Relaxed surfaces of Hg3CdSe4 (Pmn21)

Miller indices refer to the conventional cell with roughly a = 8.8 Å, b = 7.6 Å, c = 7.2 Å. A slab's termination, or an adsorbate's site, needn't be the most stable one. Unless it was free, the lattice is the bulk crystal's, which may come from another functional.

A (110) slab (4 Cd, 12 Hg and 16 Se atoms), relaxed in RPBE:
32
Lattice="7.3323 0 0 0 11.8512 0 0 0 25.1145" pbc="T T F"
Se 2.769 11.175 7.07
Se 6.384 8.304 7.627
Hg 0.334 10.566 7.74
Hg 3.913 9.065 8.127
Se 2.766 3.451 8.42
Se 6.326 0.774 9.13
Cd 3.539 0.965 9.122
Hg 0.299 3.1 9.187
Se 2.702 7.59 10.083
Cd 7.287 7.588 10.086
Hg 3.561 4.909 10.506
Se 6.362 5.046 10.583
Se 2.683 0.005 11.544
Hg 7.22 11.815 11.638
Se 6.362 9.243 12.077
Hg 3.565 9.265 12.056
Se 2.696 4.298 13.038
Hg 7.231 4.277 13.059
Hg 3.554 1.727 13.476
Se 6.349 1.685 13.57
Se 2.696 8.495 14.532
Hg 7.227 8.633 14.609
Cd 3.621 5.953 15.029
Se 6.368 5.952 15.031
Hg 3.965 10.441 15.927
Cd 7.205 0.725 15.993
Se 2.66 0.916 15.985
Se 6.432 10.09 16.695
Hg 0.246 4.477 16.987
Hg 4.001 2.975 17.375
Se 2.718 5.237 17.488
Se 6.436 2.366 18.044

A (110) slab with O added as an adsorbate (4 Cd, 12 Hg, 1 O and 16 Se atoms), relaxed in RPBE with the first 22 atoms held:
33
Lattice="7.3323 0 0 0 11.8512 0 0 0 25.1145" pbc="T T F"
Se 2.769 11.175 5.82
Se 6.384 8.304 6.377
Hg 0.334 10.566 6.49
Hg 3.913 9.065 6.877
Se 2.766 3.451 7.17
Se 6.326 0.774 7.88
Cd 3.539 0.965 7.872
Hg 0.299 3.1 7.937
Se 2.702 7.59 8.833
Cd 7.287 7.588 8.836
Hg 3.561 4.909 9.256
Se 6.362 5.046 9.333
Se 2.683 0.005 10.294
Hg 7.22 11.815 10.388
Se 6.362 9.243 10.827
Hg 3.565 9.265 10.806
Se 2.696 4.298 11.788
Hg 7.231 4.277 11.809
Hg 3.554 1.727 12.226
Se 6.349 1.685 12.32
Se 2.696 8.495 13.282
Hg 7.227 8.633 13.359
Cd 3.431 5.97 13.783
Se 7.015 5.85 13.983
Cd 0.031 0.562 14.559
O 5.399 5.53 14.699
Hg 3.918 10.56 14.675
Se 2.674 1.007 14.758
Se 6.378 10.082 15.432
Hg 1.064 3.846 16.637
Hg 4.776 3.844 16.58
Se 2.899 5.544 16.596
Se 6.592 2.141 16.971

A (110) slab with O added as an adsorbate (4 Cd, 12 Hg, 1 O and 16 Se atoms), relaxed in RPBE with the first 22 atoms held:
33
Lattice="7.3323 0 0 0 11.8512 0 0 0 25.1145" pbc="T T F"
Se 2.769 11.175 5.82
Se 6.384 8.304 6.377
Hg 0.334 10.566 6.49
Hg 3.913 9.065 6.877
Se 2.766 3.451 7.17
Se 6.326 0.774 7.88
Cd 3.539 0.965 7.872
Hg 0.299 3.1 7.937
Se 2.702 7.59 8.833
Cd 7.287 7.588 8.836
Hg 3.561 4.909 9.256
Se 6.362 5.046 9.333
Se 2.683 0.005 10.294
Hg 7.22 11.815 10.388
Se 6.362 9.243 10.827
Hg 3.565 9.265 10.806
Se 2.696 4.298 11.788
Hg 7.231 4.277 11.809
Hg 3.554 1.727 12.226
Se 6.349 1.685 12.32
Se 2.696 8.495 13.282
Hg 7.227 8.633 13.359
Se 6.348 5.944 13.765
Cd 3.567 5.954 13.799
Cd 7.216 0.65 14.715
Se 2.62 0.964 14.737
Hg 3.91 10.512 14.695
Se 6.364 10.028 15.443
Hg 0.393 4.932 15.716
Se 2.915 5.369 16.344
Hg 4.033 3.029 16.365
Se 6.291 1.93 17.028
O 7.293 3.371 17.294

A (110) slab with CO added as an adsorbate (1 C, 4 Cd, 12 Hg, 1 O and 16 Se atoms), relaxed in RPBE with the first 22 atoms held:
34
Lattice="7.3323 0 0 0 11.8512 0 0 0 25.1145" pbc="T T F"
Se 2.769 11.175 5.82
Se 6.384 8.304 6.377
Hg 0.334 10.566 6.49
Hg 3.913 9.065 6.877
Se 2.766 3.451 7.17
Se 6.326 0.774 7.88
Cd 3.539 0.965 7.872
Hg 0.299 3.1 7.937
Se 2.702 7.59 8.833
Cd 7.287 7.588 8.836
Hg 3.561 4.909 9.256
Se 6.362 5.046 9.333
Se 2.683 0.005 10.294
Hg 7.22 11.815 10.388
Se 6.362 9.243 10.827
Hg 3.565 9.265 10.806
Se 2.696 4.298 11.788
Hg 7.231 4.277 11.809
Hg 3.554 1.727 12.226
Se 6.349 1.685 12.32
Se 2.696 8.495 13.282
Hg 7.227 8.633 13.359
Se 6.373 5.947 13.785
Cd 3.628 5.956 13.772
Cd 7.21 0.72 14.737
Se 2.661 0.925 14.739
Hg 3.961 10.452 14.672
Se 6.427 10.09 15.444
Hg 0.247 4.475 15.747
Hg 4.02 2.991 16.132
Se 2.721 5.24 16.236
Se 6.444 2.356 16.798
C 6.32 6.979 18.766
O 6.038 7.676 19.622

A (110) slab with C added as an adsorbate (1 C, 4 Cd, 12 Hg and 16 Se atoms, net moment 0.3 μB), relaxed in RPBE with the first 22 atoms held:
33
Lattice="7.3323 0 0 0 11.8512 0 0 0 25.1145" pbc="T T F"
Se 2.769 11.175 5.82
Se 6.384 8.304 6.377
Hg 0.334 10.566 6.49
Hg 3.913 9.065 6.877
Se 2.766 3.451 7.17
Se 6.326 0.774 7.88
Cd 3.539 0.965 7.872
Hg 0.299 3.1 7.937
Se 2.702 7.59 8.833
Cd 7.287 7.588 8.836
Hg 3.561 4.909 9.256
Se 6.362 5.046 9.333
Se 2.683 0.005 10.294
Hg 7.22 11.815 10.388
Se 6.362 9.243 10.827
Hg 3.565 9.265 10.806
Se 2.696 4.298 11.788
Hg 7.231 4.277 11.809
Hg 3.554 1.727 12.226
Se 6.349 1.685 12.32
Se 2.696 8.495 13.282
Hg 7.227 8.633 13.359
Se 6.321 6.022 13.74
Cd 3.562 5.914 13.84
Se 2.685 0.596 14.643
Cd 7.196 0.808 14.795
Hg 4.241 9.938 14.754
Se 6.631 10.114 15.561
Hg 2.936 2.85 15.723
Hg 7.012 4.376 15.686
Se 2.708 5.246 16.298
C 6.876 2.344 16.494
Se 6.557 1.997 18.188

A (110) slab with N added as an adsorbate (4 Cd, 12 Hg, 1 N and 16 Se atoms, net moment 1 μB), relaxed in RPBE with the first 22 atoms held:
33
Lattice="7.3323 0 0 0 11.8512 0 0 0 25.1145" pbc="T T F"
Se 2.769 11.175 5.82
Se 6.384 8.304 6.377
Hg 0.334 10.566 6.49
Hg 3.913 9.065 6.877
Se 2.766 3.451 7.17
Se 6.326 0.774 7.88
Cd 3.539 0.965 7.872
Hg 0.299 3.1 7.937
Se 2.702 7.59 8.833
Cd 7.287 7.588 8.836
Hg 3.561 4.909 9.256
Se 6.362 5.046 9.333
Se 2.683 0.005 10.294
Hg 7.22 11.815 10.388
Se 6.362 9.243 10.827
Hg 3.565 9.265 10.806
Se 2.696 4.298 11.788
Hg 7.231 4.277 11.809
Hg 3.554 1.727 12.226
Se 6.349 1.685 12.32
Se 2.696 8.495 13.282
Hg 7.227 8.633 13.359
Se 6.368 5.927 13.797
Cd 3.623 5.961 13.754
Cd 0.09 0.494 14.525
Se 2.695 1.007 14.742
Hg 3.909 10.541 14.657
Se 6.376 10.069 15.43
Hg 0.248 4.479 15.732
Se 2.637 5.68 16.284
Hg 3.968 3.683 16.942
Se 6.932 2.249 17.019
N 5.206 2.106 17.509

A (110) slab with N added as an adsorbate (4 Cd, 12 Hg, 1 N and 16 Se atoms, net moment 1 μB), relaxed in RPBE with the first 22 atoms held:
33
Lattice="7.3323 0 0 0 11.8512 0 0 0 25.1145" pbc="T T F"
Se 2.769 11.175 5.82
Se 6.384 8.304 6.377
Hg 0.334 10.566 6.49
Hg 3.913 9.065 6.877
Se 2.766 3.451 7.17
Se 6.326 0.774 7.88
Cd 3.539 0.965 7.872
Hg 0.299 3.1 7.937
Se 2.702 7.59 8.833
Cd 7.287 7.588 8.836
Hg 3.561 4.909 9.256
Se 6.362 5.046 9.333
Se 2.683 0.005 10.294
Hg 7.22 11.815 10.388
Se 6.362 9.243 10.827
Hg 3.565 9.265 10.806
Se 2.696 4.298 11.788
Hg 7.231 4.277 11.809
Hg 3.554 1.727 12.226
Se 6.349 1.685 12.32
Se 2.696 8.495 13.282
Hg 7.227 8.633 13.359
Cd 3.592 5.969 13.735
Se 6.322 5.925 13.799
Cd 0.104 0.577 14.612
Hg 3.951 10.538 14.642
Se 2.748 1.001 14.743
Se 6.41 10.08 15.434
Hg 0.222 4.314 15.602
N 6.925 2.29 16.172
Se 2.423 5.669 16.245
Hg 3.911 3.772 17.009
Se 5.692 1.977 17.429

A (110) slab (4 Cd, 12 Hg and 16 Se atoms), relaxed in RPBE with the first 22 atoms held:
32
Lattice="7.3323 0 0 0 11.8512 0 0 0 25.1145" pbc="T T F"
Se 2.769 11.175 5.82
Se 6.384 8.304 6.377
Hg 0.334 10.566 6.49
Hg 3.913 9.065 6.877
Se 2.766 3.451 7.17
Se 6.326 0.774 7.88
Cd 3.539 0.965 7.872
Hg 0.299 3.1 7.937
Se 2.702 7.59 8.833
Cd 7.287 7.588 8.836
Hg 3.561 4.909 9.256
Se 6.362 5.046 9.333
Se 2.683 0.005 10.294
Hg 7.22 11.815 10.388
Se 6.362 9.243 10.827
Hg 3.565 9.265 10.806
Se 2.696 4.298 11.788
Hg 7.231 4.277 11.809
Hg 3.554 1.727 12.226
Se 6.349 1.685 12.32
Se 2.696 8.495 13.282
Hg 7.227 8.633 13.359
Cd 3.625 5.955 13.773
Se 6.37 5.95 13.782
Cd 7.203 0.719 14.74
Se 2.659 0.919 14.736
Hg 3.963 10.446 14.676
Se 6.429 10.087 15.448
Hg 0.25 4.471 15.731
Hg 4.008 2.978 16.124
Se 2.718 5.234 16.233
Se 6.438 2.362 16.791

A (110) slab with H added as an adsorbate (4 Cd, 1 H, 12 Hg and 16 Se atoms), relaxed in RPBE with the first 22 atoms held:
33
Lattice="7.3323 0 0 0 11.8512 0 0 0 25.1145" pbc="T T F"
Se 2.769 11.175 5.82
Se 6.384 8.304 6.377
Hg 0.334 10.566 6.49
Hg 3.913 9.065 6.877
Se 2.766 3.451 7.17
Se 6.326 0.774 7.88
Cd 3.539 0.965 7.872
Hg 0.299 3.1 7.937
Se 2.702 7.59 8.833
Cd 7.287 7.588 8.836
Hg 3.561 4.909 9.256
Se 6.362 5.046 9.333
Se 2.683 0.005 10.294
Hg 7.22 11.815 10.388
Se 6.362 9.243 10.827
Hg 3.565 9.265 10.806
Se 2.696 4.298 11.788
Hg 7.231 4.277 11.809
Hg 3.554 1.727 12.226
Se 6.349 1.685 12.32
Se 2.696 8.495 13.282
Hg 7.227 8.633 13.359
Cd 3.545 5.939 13.782
Se 6.287 6.011 13.769
Se 2.692 0.613 14.721
Cd 7.244 0.715 14.667
Hg 4.231 9.885 14.855
Se 6.663 10.106 15.604
Hg 2.996 2.829 15.838
Hg 0.192 4.886 15.783
Se 2.77 5.273 16.396
Se 6.374 2.552 16.642
H 0.005 2.181 17.707

A (110) slab with H added as an adsorbate (4 Cd, 1 H, 12 Hg and 16 Se atoms), relaxed in RPBE with the first 22 atoms held:
33
Lattice="7.3323 0 0 0 11.8512 0 0 0 25.1145" pbc="T T F"
Se 2.769 11.175 5.82
Se 6.384 8.304 6.377
Hg 0.334 10.566 6.49
Hg 3.913 9.065 6.877
Se 2.766 3.451 7.17
Se 6.326 0.774 7.88
Cd 3.539 0.965 7.872
Hg 0.299 3.1 7.937
Se 2.702 7.59 8.833
Cd 7.287 7.588 8.836
Hg 3.561 4.909 9.256
Se 6.362 5.046 9.333
Se 2.683 0.005 10.294
Hg 7.22 11.815 10.388
Se 6.362 9.243 10.827
Hg 3.565 9.265 10.806
Se 2.696 4.298 11.788
Hg 7.231 4.277 11.809
Hg 3.554 1.727 12.226
Se 6.349 1.685 12.32
Se 2.696 8.495 13.282
Hg 7.227 8.633 13.359
Cd 3.581 5.979 13.697
Se 6.318 5.987 13.794
Se 2.593 0.747 14.712
Cd 7.133 0.716 14.764
Hg 4.006 10.282 14.774
Se 6.48 10.072 15.526
Hg 6.822 4.436 15.75
Se 2.613 4.806 16.037
Hg 3.973 2.321 16.297
Se 6.481 2.274 17.051
H 3.181 5.713 17.069

A (110) slab with O added as an adsorbate (4 Cd, 12 Hg, 1 O and 16 Se atoms), relaxed in RPBE with the first 22 atoms held:
33
Lattice="7.3323 0 0 0 11.8508 0 0 0 25.1272" pbc="T T F"
Se 2.77 11.184 5.824
Se 6.392 8.315 6.39
Hg 0.334 10.586 6.506
Hg 3.921 9.077 6.874
Se 2.77 3.461 7.167
Se 6.325 0.783 7.892
Cd 3.533 0.976 7.878
Hg 0.306 3.105 7.937
Se 2.701 7.594 8.827
Cd 7.285 7.598 8.855
Hg 3.565 4.915 9.258
Se 6.364 5.049 9.336
Se 2.682 0.003 10.296
Hg 7.22 11.825 10.404
Hg 3.558 9.25 10.808
Se 6.359 9.25 10.841
Se 2.693 4.297 11.787
Hg 7.224 4.297 11.819
Hg 3.554 1.722 12.223
Se 6.348 1.694 12.331
Se 2.697 8.498 13.291
Hg 7.231 8.632 13.369
Cd 3.416 5.97 13.786
Se 7.008 5.85 14.001
Cd 0.012 0.568 14.578
O 5.388 5.514 14.701
Hg 3.921 10.577 14.694
Se 2.662 1.011 14.755
Se 6.374 10.075 15.443
Hg 1.042 3.833 16.639
Hg 4.763 3.834 16.577
Se 2.878 5.529 16.6
Se 6.572 2.125 16.982

A (110) slab with CO added as an adsorbate (1 C, 4 Cd, 12 Hg, 1 O and 16 Se atoms), relaxed in RPBE with the first 22 atoms held:
34
Lattice="7.3323 0 0 0 11.8508 0 0 0 25.1272" pbc="T T F"
Se 2.77 11.184 5.824
Se 6.392 8.315 6.39
Hg 0.334 10.586 6.506
Hg 3.921 9.077 6.874
Se 2.77 3.461 7.167
Se 6.325 0.783 7.892
Cd 3.533 0.976 7.878
Hg 0.306 3.105 7.937
Se 2.701 7.594 8.827
Cd 7.285 7.598 8.855
Hg 3.565 4.915 9.258
Se 6.364 5.049 9.336
Se 2.682 0.003 10.296
Hg 7.22 11.825 10.404
Hg 3.558 9.25 10.808
Se 6.359 9.25 10.841
Se 2.693 4.297 11.787
Hg 7.224 4.297 11.819
Hg 3.554 1.722 12.223
Se 6.348 1.694 12.331
Se 2.697 8.498 13.291
Hg 7.231 8.632 13.369
Cd 3.619 5.951 13.775
Se 6.367 5.954 13.797
Se 2.656 0.921 14.737
Hg 3.965 10.451 14.683
Cd 7.2 0.728 14.751
Se 6.43 10.093 15.454
Hg 0.246 4.48 15.759
Hg 4.004 2.972 16.126
Se 2.723 5.236 16.239
Se 6.436 2.364 16.806
C 6.203 7.02 18.791
O 5.819 7.75 19.577

A (110) slab with C added as an adsorbate (1 C, 4 Cd, 12 Hg and 16 Se atoms), relaxed in RPBE with the first 22 atoms held:
33
Lattice="7.3323 0 0 0 11.8508 0 0 0 25.1272" pbc="T T F"
Se 2.77 11.184 5.824
Se 6.392 8.315 6.39
Hg 0.334 10.586 6.506
Hg 3.921 9.077 6.874
Se 2.77 3.461 7.167
Se 6.325 0.783 7.892
Cd 3.533 0.976 7.878
Hg 0.306 3.105 7.937
Se 2.701 7.594 8.827
Cd 7.285 7.598 8.855
Hg 3.565 4.915 9.258
Se 6.364 5.049 9.336
Se 2.682 0.003 10.296
Hg 7.22 11.825 10.404
Hg 3.558 9.25 10.808
Se 6.359 9.25 10.841
Se 2.693 4.297 11.787
Hg 7.224 4.297 11.819
Hg 3.554 1.722 12.223
Se 6.348 1.694 12.331
Se 2.697 8.498 13.291
Hg 7.231 8.632 13.369
Se 6.326 6.027 13.74
Cd 3.564 5.911 13.849
Se 2.672 0.599 14.63
Cd 7.186 0.8 14.817
Hg 4.229 9.976 14.754
Se 6.623 10.103 15.565
Hg 2.939 2.854 15.718
Hg 6.941 4.347 15.699
Se 2.763 5.244 16.311
C 6.864 2.317 16.516
Se 6.59 1.968 18.218

A (110) slab with N added as an adsorbate (4 Cd, 12 Hg, 1 N and 16 Se atoms), relaxed in RPBE with the first 22 atoms held:
33
Lattice="7.3323 0 0 0 11.8508 0 0 0 25.1272" pbc="T T F"
Se 2.77 11.184 5.824
Se 6.392 8.315 6.39
Hg 0.334 10.586 6.506
Hg 3.921 9.077 6.874
Se 2.77 3.461 7.167
Se 6.325 0.783 7.892
Cd 3.533 0.976 7.878
Hg 0.306 3.105 7.937
Se 2.701 7.594 8.827
Cd 7.285 7.598 8.855
Hg 3.565 4.915 9.258
Se 6.364 5.049 9.336
Se 2.682 0.003 10.296
Hg 7.22 11.825 10.404
Hg 3.558 9.25 10.808
Se 6.359 9.25 10.841
Se 2.693 4.297 11.787
Hg 7.224 4.297 11.819
Hg 3.554 1.722 12.223
Se 6.348 1.694 12.331
Se 2.697 8.498 13.291
Hg 7.231 8.632 13.369
Cd 3.581 5.964 13.74
Se 6.316 5.927 13.813
Cd 0.092 0.586 14.629
Hg 3.955 10.536 14.655
Se 2.75 1.003 14.751
Se 6.415 10.08 15.443
Hg 0.188 4.292 15.618
N 6.918 2.275 16.19
Se 2.396 5.651 16.237
Hg 3.857 3.714 16.964
Se 5.678 1.963 17.429

A (110) slab with N added as an adsorbate (4 Cd, 12 Hg, 1 N and 16 Se atoms), relaxed in RPBE with the first 22 atoms held:
33
Lattice="7.3323 0 0 0 11.8508 0 0 0 25.1272" pbc="T T F"
Se 2.77 11.184 5.824
Se 6.392 8.315 6.39
Hg 0.334 10.586 6.506
Hg 3.921 9.077 6.874
Se 2.77 3.461 7.167
Se 6.325 0.783 7.892
Cd 3.533 0.976 7.878
Hg 0.306 3.105 7.937
Se 2.701 7.594 8.827
Cd 7.285 7.598 8.855
Hg 3.565 4.915 9.258
Se 6.364 5.049 9.336
Se 2.682 0.003 10.296
Hg 7.22 11.825 10.404
Hg 3.558 9.25 10.808
Se 6.359 9.25 10.841
Se 2.693 4.297 11.787
Hg 7.224 4.297 11.819
Hg 3.554 1.722 12.223
Se 6.348 1.694 12.331
Se 2.697 8.498 13.291
Hg 7.231 8.632 13.369
Cd 3.627 5.96 13.742
Se 6.373 5.926 13.82
Cd 0.105 0.476 14.499
Hg 3.911 10.549 14.67
Se 2.695 1.017 14.751
Se 6.381 10.076 15.439
Hg 0.292 4.477 15.742
Se 2.649 5.708 16.291
Se 6.927 2.255 17.033
Hg 3.989 3.721 16.958
N 5.217 2.149 17.519

A (011) slab (4 Cd, 12 Hg and 16 Se atoms), relaxed in r2SCAN+rVV10 with the first 14 atoms held:
32
Lattice="8.6683 0 0 0 10.3325 0 0 0 24.6963" pbc="T T F"
Se 0 3.924 10.83
Se 4.334 3.953 10.832
Hg 2.165 9.72 11.492
Hg 6.503 9.72 11.492
Se 0 8.19 11.711
Se 4.334 8.189 11.682
Hg 2.169 3.649 12.348
Hg 6.499 3.649 12.348
Se 2.176 1.217 13.428
Se 6.493 1.217 13.428
Cd 0 6.984 14.061
Hg 4.334 6.992 14.058
Se 2.158 5.479 14.283
Se 6.51 5.479 14.283
Se 6.413 6.503 7.957
Se 2.141 6.349 8.242
Hg 2.2 8.772 8.406
Se 6.623 0.141 8.863
Se 2.347 0.813 9.089
Hg 8.372 6.556 9.492
Cd 8.58 1.671 9.6
Hg 5.091 1.94 9.595
Cd 4.485 6.45 9.581
Hg 0.037 0.841 15.002
Cd 4.305 0.824 14.962
Se 0.278 8.708 16.085
Se 4.055 8.737 16.09
Hg 2.174 3.645 16.152
Hg 6.489 3.633 16.16
Hg 6.501 8.731 16.216
Se 4.333 2.526 17.016
Se 8.665 2.567 17.042

A (112) slab (8 Cd, 24 Hg and 32 Se atoms), relaxed in r2SCAN+rVV10 with the first 26 atoms held:
64
Lattice="11.4677 0 0 -1.6368 13.3873 0 0 0 27.1569" pbc="T T F"
Hg 0.815 0.8 11.445
Se 1.648 5.828 11.454
Hg 8.189 7.101 11.703
Se 9.008 12.104 11.682
Se 9.015 4.617 12.179
Hg 6.555 12.996 12.202
Cd 4.095 5.891 12.444
Se 4.907 10.923 12.454
Cd 2.459 11.785 12.944
Se 4.911 3.431 12.953
Hg 0 4.694 13.209
Se 0.829 9.723 13.197
Se 0.81 2.209 13.71
Hg 9.833 10.589 13.708
Hg 7.376 3.492 13.948
Se 8.196 8.507 13.965
Se 8.2 1.016 14.463
Hg 5.731 9.376 14.455
Hg 3.274 2.29 14.712
Se 4.092 7.293 14.692
Hg 1.639 8.185 15.211
Se 2.462 13.192 15.188
Cd 10.648 1.08 15.453
Se -0.008 6.111 15.463
Cd 9.012 6.973 15.954
Se 9.826 12.007 15.962
Se -0.763 11.669 7.518
Se 8.246 4.555 7.804
Se 6.778 10.139 8.028
Hg 0.364 0.531 8.313
Se 4.326 3.173 8.433
Hg 9.274 6.574 8.753
Se 2.781 9.333 8.931
Hg 5.973 5.096 9.089
Hg 1.346 11.451 9.067
Cd 8.861 10.709 9.346
Se 0.061 2.645 9.54
Hg 2.524 4.196 9.766
Se 7.483 0.858 9.983
Cd 8.871 3.054 9.979
Hg 5.285 10.119 9.997
Se 10.082 8.39 10.21
Se 5.717 7.062 10.708
Hg 5.256 1.919 10.755
Hg 1.402 8.584 10.907
Se 1.66 13.325 10.927
Se 7.242 5.019 16.188
Hg 6.422 0.216 16.275
Se 5.555 10.849 16.71
Hg 4.695 5.781 16.785
Hg 0.597 4.037 16.937
Se 3.218 3.663 17.011
Hg 8.099 10.484 17.067
Hg 0.934 11.871 17.542
Hg 8.194 3.056 17.586
Se 1.327 9.347 17.568
Cd 3.87 9.218 17.818
Se 10.6 2.221 17.899
Se 9.231 8.396 18.243
Cd 4.117 1.544 18.447
Se 6.642 1.214 18.674
Hg 6.958 7.672 18.791
Se 1.986 0.385 19.038
Se 4.611 7.087 19.163

A (112) slab (12 Cd, 36 Hg and 48 Se atoms), relaxed in r2SCAN+rVV10 with the first 26 atoms held:
96
Lattice="11.4677 0 0 -1.6368 13.3873 0 0 0 33.1755" pbc="T T F"
Se 8.2 1.016 14.463
Hg 5.731 9.376 14.455
Hg 3.274 2.29 14.712
Se 4.092 7.293 14.692
Hg 1.639 8.185 15.211
Se 2.462 13.192 15.188
Cd 10.648 1.08 15.453
Se -0.008 6.111 15.463
Cd 9.012 6.973 15.954
Se 9.826 12.007 15.962
Se 7.381 4.911 16.206
Hg 4.915 13.269 16.218
Hg 4.918 5.777 16.717
Se 5.726 10.785 16.719
Se 3.281 3.696 16.974
Hg 0.824 12.067 16.958
Hg 0.815 4.564 17.464
Se 1.648 9.592 17.473
Se 10.645 2.481 17.701
Hg 8.189 10.866 17.721
Hg 8.191 3.373 18.221
Se 9.015 8.381 18.198
Se 6.544 1.3 18.472
Cd 4.095 9.656 18.463
Cd 4.096 2.162 18.963
Se 4.911 7.196 18.971
Se -1.033 11.782 7.381
Se 8.228 4.617 7.796
Se 6.622 10.084 8.049
Se 4.129 3.32 8.439
Hg 0.368 0.583 8.484
Hg 1.025 10.886 8.489
Hg 9.226 6.597 8.86
Hg 5.959 5.087 9.045
Se 2.789 9.251 9.027
Cd 8.774 10.606 9.296
Se 0.074 2.683 9.712
Se 7.428 0.903 9.838
Cd 8.881 3.063 9.929
Hg 2.462 4.427 9.895
Hg 5.389 10.301 10.156
Se 10.014 8.416 10.31
Hg 5.03 1.705 10.495
Se 5.568 7.063 10.662
Se 1.585 13.136 10.707
Hg 1.424 8.648 11.069
Se 8.989 12.203 11.509
Hg 1.046 0.809 11.673
Se 1.606 5.942 11.684
Hg 7.908 7.281 11.794
Se 8.825 4.669 12.103
Hg 6.542 13.272 12.094
Cd 4.186 5.795 12.524
Se 4.91 11.054 12.533
Se 4.876 3.259 12.815
Cd 2.399 11.88 12.868
Hg -0.288 4.705 13.196
Se 0.777 9.804 13.289
Hg 9.699 10.797 13.572
Se 0.779 2.305 13.779
Hg 7.27 3.475 13.945
Se 8.222 8.597 14.034
Se 2.365 0.166 19.144
Hg 0.023 8.324 19.161
Se 0.775 5.878 19.784
Hg -0.085 1.188 19.867
Hg 7.395 7.179 19.922
Se 8.238 12.323 19.947
Hg 5.754 13.1 20.442
Se 8.252 4.723 20.528
Hg 3.342 5.886 20.722
Se 4.044 11.095 20.725
Hg 1.729 12.465 21.233
Se 3.9 3.366 21.311
Se 0.143 10.014 21.276
Cd 10.695 4.726 21.671
Cd 9.16 10.751 21.87
Se 0.278 2.356 22.147
Hg 6.301 3.883 22.141
Se 7.365 8.762 22.138
Se 7.31 1.187 22.736
Hg 4.774 9.338 22.655
Hg 0.163 8.023 22.791
Se 3.032 7.448 22.891
Hg 9.85 0.879 23.079
Hg 8.081 6.713 23.611
Cd 4.164 12.789 23.844
Se 1.572 12.931 23.773
Se 10.601 6.094 23.974
Hg 2.756 1.984 24.164
Se 9.376 12.126 24.187
Cd 3.982 5.434 24.291
Se 6.505 4.911 24.569
Hg 7.149 11.277 24.737
Se 4.827 10.619 25.12
Se 2.071 4.065 25.238

A (111) slab (6 Cd, 18 Hg and 24 Se atoms), relaxed in r2SCAN+rVV10 with the first 24 atoms held:
48
Lattice="10.3325 0 0 4.877 10.0869 0 0 0 29.3235" pbc="T T F"
Se 9.116 3.072 11.623
Hg 9.425 0.436 11.797
Hg 10.945 7.78 12.172
Se 4.854 2.62 12.349
Se 6.409 9.979 12.711
Hg 6.684 7.34 12.906
Hg 3.341 4.604 13.268
Se 12.475 9.529 13.468
Se 9.116 6.782 13.83
Cd 9.422 4.164 14.008
Hg 6.068 1.415 14.387
Se 4.854 6.359 14.574
Se 11.835 3.616 14.929
Hg 1.807 0.98 15.124
Cd 13.681 8.328 15.487
Se 7.599 3.182 15.659
Se 4.238 0.434 16.055
Hg 9.425 7.885 16.23
Hg 6.068 5.143 16.605
Se 15.186 10.069 16.781
Se 11.864 7.342 17.143
Hg 12.139 4.702 17.339
Hg 8.796 1.967 17.701
Se 7.598 6.891 17.9
Se 3.468 5.601 7.226
Hg 5.18 3.961 7.663
Se 7.162 2.609 8.321
Hg 0.533 0.538 8.938
Se 2.388 2.153 8.919
Hg 6.158 0.514 9.196
Cd 4.242 6.677 9.443
Se 13.761 9.269 9.429
Se 9.594 8.791 10.068
Se 6.68 6.458 10.397
Hg 11.364 3.776 10.493
Hg 6.576 3.926 10.802
Cd 3.396 0.781 11.058
Se 12.607 5.918 11.224
Cd 4.601 1.897 18.333
Se 4.256 4.464 18.376
Hg 6.69 9.269 18.461
Se 10.482 3.538 19.06
Hg 11.745 8.983 19.095
Cd 9.502 5.85 19.419
Se 6.944 1.35 19.536
Se 2.62 0.973 20.116
Hg 9.025 9.274 20.84
Se 10.618 7.436 21.172

A (113) slab (10 Cd, 30 Hg and 40 Se atoms), relaxed in r2SCAN+rVV10 with the first 30 atoms held:
80
Lattice="11.4677 0 0 3.2787 18.446 0 0 0 25.1092" pbc="T T F"
Se 2.462 9.754 10.53
Se 3.281 0.093 10.742
Hg 4.918 2.189 10.828
Cd 9.011 10.968 10.999
Se 9.826 8.458 11.1
Se 13.923 17.223 11.261
Hg 0.815 0.871 11.367
Se 5.726 7.129 11.647
Hg 4.915 9.662 11.558
Se 9.823 15.931 11.83
Hg 11.47 18.018 11.92
Hg 12.292 8.356 12.092
Se 1.648 5.829 12.196
Se 5.745 14.626 12.367
Cd 7.375 16.701 12.454
Hg 8.189 7.045 12.649
Se 9.015 4.516 12.714
Se 13.112 13.301 12.926
Hg 3.281 15.397 13.012
Cd 4.095 5.73 13.183
Se 4.911 3.22 13.284
Se 9.008 11.985 13.445
Hg 10.646 14.078 13.551
Hg 11.468 4.424 13.742
Se 0.81 1.891 13.831
Se 4.907 10.693 14.014
Hg 6.555 12.78 14.104
Hg 7.376 3.118 14.276
Se 8.2 0.591 14.38
Se 12.297 9.388 14.551
Se 4.023 17.41 7.113
Se 4.911 7.694 7.239
Se 11.439 15.974 7.632
Se 12.354 6.464 7.769
Hg 0.276 1.081 8.224
Se 7.41 14.842 8.172
Se 8.247 5.329 8.261
Hg 5.913 9.545 8.465
Cd 2.686 8.125 8.554
Hg 6.172 17.015 8.617
Se 3.22 13.502 8.681
Hg 10.985 18.097 8.691
Cd 13.848 15.973 8.811
Se 4.24 3.835 8.894
Hg 10.16 6.91 9.032
Hg 5.862 5.902 9.207
Se 10.603 12.142 9.269
Hg 9.738 14.595 9.439
Hg 2.07 4.994 9.632
Se 11.538 2.955 9.806
Hg 5.505 13.938 9.772
Se 6.535 11.261 10.11
Se 7.456 1.561 10.242
Cd 9.004 3.755 10.153
Hg 12.91 12.588 10.367
Se 7.417 18.05 14.752
Cd 2.561 11.584 14.857
Hg 3.09 2.285 15.055
Hg 5.838 8.496 15.144
Se 8.347 7.985 15.157
Hg 9.801 17.175 15.335
Se 3.468 16.646 15.403
Cd 10.561 0.665 15.603
Se 3.802 6.892 15.617
Hg 12.137 7.193 15.677
Hg 6.266 16.059 15.748
Hg 10.285 10.45 15.773
Se 10.737 14.981 16.122
Cd 8.8 5.651 16.168
Se 11.349 4.993 16.414
Hg 13.983 14.581 16.443
Hg 5.135 4.982 16.551
Se 6.186 13.738 16.596
Cd 8.808 13.365 16.805
Se 7.28 3.731 16.918
Se 13.303 12.356 17.175
Se 3.663 2.681 17.519
Se 8.951 11.012 17.747
Hg 1.23 2.32 17.827
Se 10.327 1.774 17.901
